Relaxed crystal structures

CaMnTi8(PO4)12 (R-3), relaxed in r2SCAN+U:
{"group": "R-3", "cell": {"a": 8.506, "c": 42.999}, "sites": [["Ca", "3a", 0, 0, 0], ["Mn", "3b", 0, 0, 0.5], ["Ti", "6c", 0, 0, 0.075], ["Ti", "6c", 0, 0, 0.1826], ["Ti", "6c", 0, 0, 0.3205], ["Ti", "6c", 0, 0, 0.4276], ["P", "18f", 0.0037, 0.2871, 0.6253], ["P", "18f", 0.008, 0.2907, 0.1273], ["O", "18f", 0.0168, 0.1948, 0.0976], ["O", "18f", 0.0078, 0.8154, 0.405], ["O", "18f", -0.0037, 0.8186, 0.0438], ["O", "18f", 0.0153, 0.836, 0.5394], ["O", "18f", 0.0277, 0.1996, 0.1561], ["O", "18f", 0.0592, 0.2099, 0.6524], ["O", "18f", 0.0397, 0.2037, 0.7928], ["O", "18f", 0.0605, 0.213, 0.2966]]}

Ag2ZnMnO4 (P2/m), relaxed in r2SCAN+U:
{"group": "P2/m", "cell": {"a": 5.283, "b": 2.961, "c": 6.43, "beta": 106.79}, "sites": [["Ag", "1a", 0, 0, 0], ["Ag", "1e", 0.5, 0.5, 0], ["Zn", "1f", 0, 0.5, 0.5], ["Mn", "1g", 0.5, 0, 0.5], ["O", "2m", 0.136, 0, 0.3385], ["O", "2n", 0.4173, 0.5, 0.6634]]}

Ag2ZnMnO4 (P2/c), relaxed in r2SCAN+U:
{"group": "P2/c", "cell": {"a": 6.4, "b": 6.065, "c": 5.121, "beta": 104.62}, "sites": [["Ag", "2e", 0, 0.362, 0.25], ["Ag", "2e", 0, 0.8761, 0.25], ["Mn", "2f", 0.5, 0.1224, 0.25], ["Zn", "2f", 0.5, 0.6183, 0.25], ["O", "4g", 0.3339, 0.3514, 0.349], ["O", "4g", 0.3395, 0.891, 0.3785]]}
